Relaxed surfaces of Ni17Sn4Se3TeCu (P4mm)

Miller indices refer to the conventional cell with roughly a = 3.7 Å, c = 25.8 Å. A slab's termination, or an adsorbate's site, needn't be the most stable one. Unless it was free, the lattice is the bulk crystal's, which may come from another functional.

A (001) slab (1 Cu, 17 Ni, 3 Se, 4 Sn and 1 Te atoms, net moment 0.8 μB), relaxed in r2SCAN with the first 15 atoms held:
26
Lattice="3.7305 0 0 0 3.7305 0 0 0 37.5582" pbc="T T F"
Ni 1.865 0 12.154
Ni 0 1.865 12.154
Ni 0 0 13.926
Sn 1.865 1.865 14.008
Ni 1.865 0 15.815
Ni 0 1.865 15.815
Se 0 0 17.308
Ni 1.865 1.865 17.612
Se 1.865 1.865 19.889
Ni 1.865 0 21.27
Ni 0 1.865 21.27
Sn 0 0 23.085
Ni 1.865 1.865 23.133
Ni 1.865 0 24.92
Ni 0 1.865 24.92
Se 0 0 7.127
Ni 1.865 0 8.507
Ni 0 1.865 8.507
Sn 1.865 1.865 10.328
Ni 0 0 10.362
Sn 0 0 26.734
Ni 1.865 1.865 26.735
Ni 1.865 0 28.544
Ni 0 1.865 28.544
Cu 0 0 30.159
Te 1.865 1.865 30.428

A (101) slab (3 Cu, 51 Ni, 9 Se, 12 Sn and 3 Te atoms, net moment 1.3 μB), relaxed in r2SCAN with the first 26 atoms held:
78
Lattice="3.7305 0 0 0 26.02 0 0 0 24.8023" pbc="T T F"
Ni 1.865 8.492 10.832
Ni 0 21.619 10.849
Sn 0 10.287 11.092
Sn 1.865 23.42 11.11
Ni 1.865 12.103 11.355
Ni 0 25.222 11.371
Sn 1.865 1.037 11.637
Sn 0 13.914 11.617
Ni 0 2.825 11.896
Ni 1.865 15.704 11.877
Cu 0 17.545 12.143
Ni 1.865 4.604 12.153
Se 1.865 6.858 12.48
Se 0 19.993 12.498
Ni 0 8.224 12.678
Ni 1.865 21.351 12.695
Ni 1.865 10.068 12.945
Ni 0 23.176 12.959
Ni 0 11.836 13.201
Ni 1.865 24.955 13.217
Ni 0 0.688 13.471
Ni 1.865 13.614 13.459
Ni 1.865 2.558 13.742
Ni 0 15.437 13.723
Se 0 4.035 13.956
Te 1.865 17.146 13.97
Sn 0 10.94 7.312
Sn 1.865 24.126 7.312
Ni 1.865 9.269 7.394
Ni 0 22.48 7.36
Sn 0 14.416 7.73
Sn 1.865 1.627 7.847
Ni 1.865 12.637 7.86
Ni 0 25.802 7.878
Cu 0 17.567 8.091
Ni 1.865 15.993 8.241
Ni 0 3.279 8.469
Se 1.865 7.385 8.727
Se 0 20.602 8.675
Ni 1.865 5.11 8.939
Ni 0 8.775 8.985
Ni 1.865 21.961 8.97
Ni 1.865 10.655 9.334
Ni 0 23.798 9.342
Ni 0 12.393 9.535
Ni 1.865 25.522 9.548
Ni 0 1.22 9.826
Ni 1.865 14.115 9.805
Ni 0 15.929 10.028
Ni 1.865 3.003 10.098
Te 1.865 17.668 10.091
Se 0 4.635 10.353
Ni 1.865 7.888 14.545
Ni 0 20.994 14.582
Sn 0 9.724 14.751
Sn 1.865 22.832 14.776
Ni 1.865 11.566 15.005
Ni 0 24.667 15.017
Sn 0 13.405 15.236
Sn 1.865 0.494 15.255
Ni 0 2.32 15.548
Ni 1.865 15.247 15.623
Ni 1.865 4.039 16.217
Cu 0 16.977 16.214
Ni 0 7.714 16.282
Ni 1.865 20.827 16.337
Se 1.865 6.427 16.413
Ni 1.865 9.592 16.49
Se 0 19.529 16.455
Ni 0 22.682 16.508
Ni 0 11.334 16.721
Ni 1.865 24.447 16.733
Ni 0 0.123 16.979
Ni 1.865 13.003 16.989
Ni 1.865 1.836 17.348
Ni 0 14.605 17.393
Se 0 3.162 17.759
Te 1.865 15.972 18.106

A (102) slab (3 Cu, 51 Ni, 9 Se, 12 Sn and 3 Te atoms, net moment 0.1 μB), relaxed in r2SCAN with the first 35 atoms held:
78
Lattice="3.7305 0 0 0 26.8103 0 0 0 27.5052" pbc="T T F"
Se 0 1.84 11.379
Cu 0 15.471 11.444
Ni 0 9.67 11.706
Ni 0 23.181 11.736
Se 0 17.846 12.133
Ni 1.865 11.396 12.206
Sn 1.865 24.961 12.252
Ni 1.865 5.646 12.482
Ni 1.865 19.165 12.515
Ni 0 13.165 12.718
Ni 0 26.697 12.755
Sn 0 7.389 12.987
Ni 0 20.935 13.028
Te 1.865 14.824 13.199
Ni 1.865 1.613 13.255
Ni 1.865 9.151 13.497
Ni 1.865 22.662 13.528
Se 1.865 3.801 13.889
Sn 0 10.908 14.006
Ni 0 24.364 14.021
Ni 0 5.127 14.273
Ni 0 18.646 14.306
Ni 1.865 12.646 14.51
Ni 1.865 26.178 14.547
Ni 1.865 6.916 14.792
Sn 1.865 20.394 14.813
Se 0 0.802 14.962
Cu 0 14.433 15.028
Ni 0 8.632 15.289
Ni 0 22.143 15.32
Se 0 16.808 15.716
Ni 1.865 10.358 15.789
Sn 1.865 23.923 15.835
Ni 1.865 4.608 16.065
Ni 1.865 18.127 16.098
Ni 0 21.072 7.378
Sn 1.865 22.691 7.539
Se 0 19.046 8.428
Ni 0 24.229 8.351
Sn 1.865 26.032 8.553
Ni 1.865 20.342 8.897
Ni 1.865 6.888 9.175
Ni 0 0.757 9.348
Sn 0 8.554 9.32
Ni 0 22.065 9.542
Ni 1.865 23.718 9.976
Ni 1.865 2.557 10.109
Ni 1.865 10.172 10.098
Se 1.865 4.838 10.243
Sn 0 11.999 10.307
Ni 0 25.377 10.481
Ni 0 6.182 10.688
Ni 0 19.689 10.672
Ni 1.865 0.3 10.971
Ni 1.865 13.585 11.043
Sn 1.865 21.416 11.247
Ni 1.865 7.994 11.285
Ni 0 12.143 16.334
Ni 0 25.693 16.309
Sn 0 6.331 16.515
Ni 0 19.958 16.503
Ni 1.865 8.085 16.976
Te 1.865 13.662 17.019
Ni 1.865 21.663 16.993
Ni 1.865 0.555 17.157
Ni 0 23.329 17.476
Sn 0 9.817 17.572
Se 1.865 2.882 17.711
Ni 0 4.16 17.793
Ni 1.865 25.041 18.046
Ni 1.865 11.468 18.096
Ni 1.865 5.943 18.244
Se 0 26.323 18.586
Ni 0 7.506 18.736
Ni 1.865 8.831 19.224
Cu 0 12.187 19.32
Ni 0 9.8 20.116
Te 1.865 11.2 20.915

A (112) slab (4 Cu, 68 Ni, 12 Se, 16 Sn and 4 Te atoms, net moment 3.2 μB), relaxed in r2SCAN with the first 38 atoms held:
104
Lattice="5.2757 0 0 0 26.2861 0 0 0 24.1943" pbc="T T F"
Ni 2.638 13.211 10.647
Sn 0 0.232 10.68
Ni 2.638 0.152 10.664
Sn 0 13.244 10.653
Ni 1.319 7.612 10.846
Ni 3.957 7.612 10.846
Ni 1.319 20.871 10.869
Ni 3.957 20.871 10.869
Se 2.638 3.465 11.342
Ni 0 3.763 11.403
Te 2.638 16.708 11.363
Cu 0 16.838 11.39
Ni 1.319 11.187 11.578
Ni 3.957 11.187 11.578
Ni 1.319 24.437 11.6
Ni 3.957 24.437 11.6
Se 0 5.994 11.861
Se 0 19.261 11.886
Ni 1.319 1.738 12.335
Ni 3.957 1.738 12.335
Ni 1.319 14.751 12.308
Ni 3.957 14.751 12.308
Sn 2.638 9.124 12.502
Ni 0 9.172 12.512
Ni 0 22.412 12.531
Sn 2.638 22.389 12.527
Ni 0 12.682 13.231
Sn 2.638 12.714 13.237
Ni 0 25.909 13.248
Sn 2.638 25.989 13.264
Ni 1.319 7.082 13.43
Ni 3.957 7.082 13.43
Ni 1.319 20.341 13.454
Ni 3.957 20.341 13.454
Se 0 2.936 13.927
Te 0 16.178 13.947
Ni 2.638 3.233 13.988
Cu 2.638 16.309 13.974
Sn 2.638 10.103 7.28
Ni 1.36 15.573 7.308
Ni 3.916 15.573 7.308
Sn 2.638 23.395 7.298
Ni 1.34 2.68 7.476
Ni 3.936 2.68 7.476
Ni 0 10.216 7.503
Ni 0 23.493 7.506
Sn 2.638 0.57 7.931
Sn 2.638 13.529 7.937
Ni 0 0.667 8.171
Ni 0 13.675 8.162
Ni 1.273 8.225 8.321
Ni 4.003 8.225 8.321
Ni 1.278 21.511 8.33
Ni 3.998 21.511 8.33
Te 0 17.298 8.377
Cu 2.638 17.371 8.597
Se 0 4.048 8.775
Ni 2.638 4.279 8.917
Ni 1.338 11.665 9.015
Ni 3.937 11.665 9.015
Ni 1.341 24.948 9.022
Ni 3.934 24.948 9.022
Se 2.638 6.578 9.154
Se 2.638 19.857 9.157
Ni 1.317 15.324 9.701
Ni 3.959 15.324 9.701
Ni 1.343 2.234 9.794
Ni 3.933 2.234 9.794
Sn 0 9.643 9.984
Ni 2.638 9.706 9.99
Sn 0 22.913 9.998
Ni 2.638 22.969 10.006
Ni 1.295 10.681 14.114
Ni 3.981 10.681 14.114
Ni 1.279 23.903 14.141
Ni 3.997 23.903 14.141
Se 2.638 5.475 14.412
Se 2.638 18.702 14.436
Ni 1.291 1.157 14.93
Ni 3.985 1.157 14.93
Ni 1.308 14.271 14.902
Ni 3.968 14.271 14.902
Ni 2.638 8.61 15.065
Ni 2.638 21.805 15.104
Sn 0 8.558 15.183
Sn 0 21.745 15.232
Ni 2.638 25.409 15.717
Ni 2.638 12.293 15.826
Ni 1.338 6.531 15.936
Ni 3.938 6.531 15.936
Sn 0 12.277 15.907
Ni 1.311 19.667 15.977
Ni 3.965 19.667 15.977
Sn 0 25.532 16.008
Se 2.638 2.462 16.304
Ni 0 3.035 16.263
Ni 1.439 10.245 16.44
Ni 3.837 10.245 16.44
Cu 0 15.897 16.544
Ni 1.422 23.456 16.461
Ni 3.854 23.456 16.461
Te 2.638 14.612 16.993
Se 0 18.212 17.146
Se 0 5.159 17.153

A (100) slab (3 Cu, 51 Ni, 9 Se, 12 Sn and 3 Te atoms, net moment 0.4 μB), relaxed in r2SCAN with the first 26 atoms held:
78
Lattice="3.7305 0 0 0 25.7512 0 0 0 23.6063" pbc="T T F"
Ni 1.865 0.004 10.871
Ni 0 1.776 10.871
Ni 1.865 3.665 10.871
Se 0 5.158 10.871
Ni 1.865 9.121 10.871
Sn 0 10.935 10.871
Ni 1.865 12.77 10.871
Sn 0 14.599 10.871
Ni 1.865 16.409 10.871
Cu 0 18.269 10.871
Se 0 20.742 10.871
Ni 1.865 22.115 10.871
Ni 0 23.958 10.871
Ni 0 0.004 12.736
Sn 1.865 1.858 12.736
Ni 0 3.665 12.736
Ni 1.865 5.462 12.736
Se 1.865 7.74 12.736
Ni 0 9.121 12.736
Ni 1.865 10.984 12.736
Ni 0 12.77 12.736
Ni 1.865 14.567 12.736
Ni 0 16.409 12.736
Te 1.865 18.135 12.736
Ni 0 22.115 12.736
Sn 1.865 23.935 12.736
Se 0 20.838 6.841
Se 0 4.777 6.953
Sn 0 11.055 7.043
Sn 0 14.619 7.014
Cu 0 18.29 7.039
Ni 1.865 3.378 7.14
Ni 1.865 22.105 7.191
Ni 1.865 0.011 7.315
Ni 0 1.695 7.307
Ni 1.865 9.409 7.347
Ni 1.865 12.825 7.341
Ni 1.865 16.329 7.255
Ni 0 23.974 7.285
Ni 1.865 5.407 8.52
Se 1.865 7.727 8.92
Te 1.865 18.17 8.902
Ni 0 22.02 8.937
Ni 0 9.136 8.998
Ni 0 12.81 9.027
Ni 1.865 14.587 9.035
Ni 0 16.434 8.987
Sn 1.865 23.876 9.017
Sn 1.865 1.84 9.081
Ni 0 3.69 9.051
Ni 1.865 11.057 9.071
Ni 0 25.727 9.051
Se 0 5.247 14.522
Ni 1.865 12.763 14.549
Sn 0 14.608 14.523
Ni 0 24.03 14.535
Ni 1.865 0.029 14.578
Ni 0 1.78 14.552
Ni 1.865 3.604 14.552
Ni 1.865 9.078 14.618
Sn 0 10.913 14.573
Ni 1.865 16.47 14.646
Ni 1.865 22.13 14.617
Se 0 20.728 14.716
Cu 0 18.172 15.006
Ni 1.865 5.662 15.888
Ni 0 3.623 16.183
Ni 0 0.057 16.261
Ni 1.865 11.024 16.308
Ni 0 12.778 16.293
Ni 1.865 14.435 16.326
Ni 0 22.41 16.286
Ni 0 9.135 16.364
Ni 0 16.031 16.536
Sn 1.865 1.888 16.552
Se 1.865 7.852 16.638
Sn 1.865 24.045 16.563
Te 1.865 17.501 17.027

A (112) slab (4 Cu, 68 Ni, 12 Se, 16 Sn and 4 Te atoms, net moment 7.7 μB), relaxed in r2SCAN with the first 36 atoms held:
104
Lattice="5.2757 0 0 0 26.2861 0 0 0 24.1437" pbc="T T F"
Se 0 7.053 10.242
Se 0 20.32 10.268
Ni 1.319 2.796 10.717
Ni 3.957 2.796 10.717
Ni 1.319 15.81 10.69
Ni 3.957 15.81 10.69
Ni 0 10.231 10.893
Sn 2.638 10.183 10.884
Sn 2.638 23.448 10.909
Ni 0 23.471 10.913
Ni 0 0.681 11.63
Sn 2.638 0.761 11.646
Ni 0 13.741 11.612
Sn 2.638 13.773 11.619
Ni 1.319 8.141 11.812
Ni 3.957 8.141 11.812
Ni 1.319 21.4 11.835
Ni 3.957 21.4 11.835
Se 0 3.995 12.308
Te 0 17.237 12.329
Ni 2.638 4.292 12.369
Cu 2.638 17.367 12.355
Ni 1.319 11.716 12.544
Ni 3.957 11.716 12.544
Ni 1.319 24.967 12.566
Ni 3.957 24.967 12.566
Se 2.638 6.524 12.827
Se 2.638 19.79 12.852
Ni 1.319 2.267 13.301
Ni 3.957 2.267 13.301
Ni 1.319 15.281 13.274
Ni 3.957 15.281 13.274
Sn 0 9.654 13.468
Ni 2.638 9.701 13.478
Sn 0 22.918 13.493
Ni 2.638 22.941 13.497
Te 0 17.965 6.703
Cu 2.638 18.742 7.306
Se 0 4.935 7.36
Se 2.638 21.181 7.523
Se 2.638 7.836 7.561
Ni 2.638 5.512 7.719
Ni 1.431 12.681 7.693
Ni 3.845 12.681 7.693
Ni 1.434 25.899 7.706
Ni 3.842 25.899 7.706
Ni 1.374 16.419 8.09
Ni 3.902 16.419 8.09
Ni 1.403 3.318 8.241
Ni 3.873 3.318 8.241
Sn 0 10.622 8.173
Sn 0 23.857 8.191
Ni 2.638 10.673 8.4
Ni 2.638 23.869 8.381
Sn 0 14.417 8.902
Sn 0 1.323 8.952
Ni 2.638 14.346 9.027
Ni 2.638 1.249 9.064
Ni 1.308 8.68 9.223
Ni 3.967 8.68 9.223
Ni 1.312 21.924 9.246
Ni 3.963 21.924 9.246
Cu 0 17.98 9.537
Te 2.638 17.77 9.732
Ni 0 4.829 9.755
Se 2.638 4.557 9.877
Ni 1.281 12.247 10.003
Ni 3.994 12.247 10.003
Ni 1.288 25.474 10.023
Ni 3.988 25.474 10.023
Sn 0 13.231 14.134
Sn 0 0.221 14.155
Ni 2.638 0.176 14.17
Ni 2.638 13.201 14.157
Ni 1.33 7.609 14.392
Ni 3.945 7.609 14.392
Ni 1.325 20.864 14.427
Ni 3.95 20.864 14.427
Se 2.638 3.403 14.944
Ni 0 3.696 14.928
Ni 1.35 11.216 15.106
Ni 3.925 11.216 15.106
Ni 1.343 24.489 15.142
Ni 3.933 24.489 15.142
Te 2.638 16.494 15.213
Cu 0 16.625 15.164
Se 0 5.932 15.53
Se 0 19.171 15.586
Ni 1.265 1.709 15.79
Ni 4.01 1.709 15.79
Ni 1.257 14.559 15.864
Ni 4.019 14.559 15.864
Ni 0 9.238 15.961
Ni 0 22.493 15.982
Sn 2.638 9.325 16.188
Sn 2.638 22.605 16.214
Ni 0 25.978 16.63
Ni 0 12.569 16.652
Ni 1.36 7.269 16.763
Ni 3.916 7.269 16.763
Ni 1.366 20.537 16.786
Ni 3.909 20.537 16.786
Sn 2.638 26.098 16.84
Sn 2.638 12.699 16.898

A (110) slab (4 Cu, 68 Ni, 12 Se, 16 Sn and 4 Te atoms, net moment 2.7 μB), relaxed in r2SCAN with the first 38 atoms held:
104
Lattice="5.2757 0 0 0 25.7512 0 0 0 27.4693" pbc="T T F"
Ni 1.319 0.004 12.416
Ni 3.957 0.004 12.416
Ni 1.319 3.665 12.416
Ni 3.957 3.665 12.416
Ni 1.319 9.121 12.416
Ni 3.957 9.121 12.416
Ni 1.319 12.77 12.416
Ni 3.957 12.77 12.416
Ni 1.319 16.409 12.416
Ni 3.957 16.409 12.416
Ni 1.319 22.115 12.416
Ni 3.957 22.115 12.416
Ni 2.638 1.776 13.735
Sn 0 1.858 13.735
Se 2.638 5.158 13.735
Ni 0 5.462 13.735
Se 0 7.74 13.735
Sn 2.638 10.935 13.735
Ni 0 10.984 13.735
Ni 0 14.567 13.735
Sn 2.638 14.599 13.735
Te 0 18.135 13.735
Cu 2.638 18.269 13.735
Se 2.638 20.742 13.735
Sn 0 23.935 13.735
Ni 2.638 23.958 13.735
Ni 1.319 0.004 15.054
Ni 3.957 0.004 15.054
Ni 1.319 3.665 15.054
Ni 3.957 3.665 15.054
Ni 1.319 9.121 15.054
Ni 3.957 9.121 15.054
Ni 1.319 12.77 15.054
Ni 3.957 12.77 15.054
Ni 1.319 16.409 15.054
Ni 3.957 16.409 15.054
Ni 1.319 22.115 15.054
Ni 3.957 22.115 15.054
Ni 1.357 0.096 7.533
Ni 3.918 0.096 7.533
Sn 0 23.788 8.277
Sn 0 2.137 8.373
Ni 2.638 1.839 8.624
Ni 2.638 24.062 8.588
Ni 1.246 0.035 9.85
Ni 4.03 0.035 9.85
Ni 1.329 22.247 9.792
Ni 3.946 22.247 9.792
Ni 1.373 3.673 9.895
Ni 3.903 3.673 9.895
Te 2.638 17.168 10.412
Se 0 20.724 10.937
Se 2.638 7.917 10.967
Ni 0 1.81 11.119
Sn 2.638 1.846 11.15
Se 0 5.17 11.065
Sn 0 10.94 11.074
Sn 0 14.545 11.061
Cu 0 18.214 11.079
Sn 2.638 23.936 11.134
Ni 0 23.992 11.112
Ni 2.638 5.568 11.21
Ni 2.638 10.921 11.242
Ni 2.638 14.661 11.167
Ni 0 1.798 16.286
Se 0 5.175 16.272
Ni 0 23.9 16.296
Sn 2.638 1.73 16.435
Se 2.638 7.738 16.351
Sn 0 10.916 16.368
Ni 2.638 10.967 16.389
Sn 0 14.634 16.389
Ni 2.638 14.597 16.401
Te 2.638 18.145 16.426
Se 0 20.741 16.373
Sn 2.638 24.007 16.439
Ni 2.638 5.447 16.477
Cu 0 18.279 16.587
Ni 1.267 3.543 17.543
Ni 4.009 3.543 17.543
Ni 1.331 12.778 17.632
Ni 3.945 12.778 17.632
Ni 1.349 22.093 17.583
Ni 3.927 22.093 17.583
Ni 1.312 9.081 17.685
Ni 3.963 9.081 17.685
Ni 1.313 16.469 17.737
Ni 3.962 16.469 17.737
Ni 0 5.375 18.626
Se 2.638 4.917 18.817
Ni 0 10.967 18.935
Ni 0 14.629 18.992
Se 0 7.623 19.075
Sn 2.638 10.955 19.062
Sn 2.638 14.574 19.081
Se 2.638 20.976 19.1
Cu 2.638 18.519 19.251
Te 0 18.321 19.386
Ni 1.288 9.159 20.124
Ni 3.988 9.159 20.124
Ni 1.179 12.767 20.064
Ni 4.096 12.767 20.064
Ni 1.34 16.433 20.132
Ni 3.936 16.433 20.132

A (111) slab (4 Cu, 68 Ni, 12 Se, 16 Sn and 4 Te atoms, net moment 4.4 μB), relaxed in r2SCAN with the first 41 atoms held:
104
Lattice="5.2757 0 0 2.6379 25.8859 0 0 0 24.579" pbc="T T F"
Ni 3.957 15.651 10.309
Ni 6.595 15.651 10.309
Se 2.638 4.325 10.475
Ni 5.276 4.627 10.506
Se 5.276 6.893 10.738
Ni 3.957 21.328 10.891
Ni 6.595 21.328 10.891
Sn 2.638 10.072 11.064
Ni 5.276 10.12 11.068
Ni 3.957 24.949 11.262
Ni 6.595 24.949 11.262
Sn 2.638 13.717 11.437
Ni 5.276 13.684 11.434
Ni 1.319 2.705 11.635
Ni 3.957 2.705 11.635
Te 5.276 17.235 11.797
Cu 2.638 17.367 11.811
Se 2.638 19.827 12.063
Ni 1.319 8.133 12.191
Ni 3.957 8.133 12.191
Ni 2.638 23.027 12.391
Sn 5.276 23.004 12.388
Ni 1.319 11.763 12.563
Ni 3.957 11.763 12.563
Ni 5.276 0.692 12.754
Sn 2.638 0.773 12.763
Ni 3.957 15.382 12.933
Ni 6.595 15.382 12.933
Se 5.276 4.056 13.099
Ni 2.638 4.359 13.13
Se 2.638 6.624 13.362
Ni 3.957 21.059 13.515
Ni 6.595 21.059 13.515
Sn 5.276 9.803 13.688
Ni 2.638 9.851 13.693
Ni 3.957 24.681 13.886
Ni 6.595 24.681 13.886
Ni 2.638 13.416 14.058
Sn 5.276 13.448 14.061
Ni 1.319 2.436 14.259
Ni 3.957 2.436 14.259
Sn 5.276 23.527 7.073
Ni 2.638 23.625 7.289
Sn 2.638 1.267 7.467
Ni 1.445 12.157 7.604
Ni 3.83 12.157 7.604
Ni 5.276 1.2 7.678
Ni 3.951 15.792 7.862
Ni 6.6 15.792 7.862
Se 2.638 7.433 7.969
Se 5.276 4.567 8.067
Ni 2.638 5.122 8.283
Sn 5.276 10.192 8.302
Ni 3.925 21.741 8.291
Ni 6.626 21.741 8.291
Ni 2.638 10.254 8.531
Ni 3.985 25.214 8.646
Ni 6.567 25.214 8.646
Ni 2.638 13.912 8.842
Sn 5.276 13.896 8.757
Te 2.638 17.58 8.85
Ni 1.346 2.913 9.002
Ni 3.929 2.913 9.002
Cu 5.276 17.637 9.001
Se 5.276 20.166 9.276
Ni 1.31 8.397 9.57
Ni 3.966 8.397 9.57
Sn 2.638 23.271 9.82
Ni 5.276 23.347 9.818
Ni 1.294 11.988 9.986
Ni 3.981 11.988 9.986
Ni 2.638 0.964 10.139
Sn 5.276 1.023 10.184
Te 2.638 16.95 14.483
Cu 5.276 16.998 14.624
Se 5.276 19.494 14.641
Ni 1.331 7.868 14.812
Ni 3.944 7.868 14.812
Ni 5.276 22.631 15.012
Sn 2.638 22.617 15.148
Ni 1.319 11.528 15.18
Ni 3.957 11.528 15.18
Ni 2.638 0.469 15.378
Sn 5.276 0.447 15.504
Ni 5.276 4.1 15.634
Ni 3.928 15.117 15.59
Ni 6.623 15.117 15.59
Se 2.638 3.912 15.698
Se 5.276 6.336 16.125
Ni 3.952 20.611 16.083
Ni 6.599 20.611 16.083
Ni 5.276 9.627 16.21
Ni 4.091 24.382 16.242
Ni 6.46 24.382 16.242
Sn 2.638 9.741 16.405
Ni 1.332 2.248 16.638
Ni 3.943 2.248 16.638
Ni 5.276 13.258 16.636
Sn 2.638 13.14 16.739
Cu 2.638 16.917 17.077
Ni 1.368 7.77 17.22
Ni 3.908 7.77 17.22
Se 2.638 19.291 17.403
Te 5.276 15.673 17.627
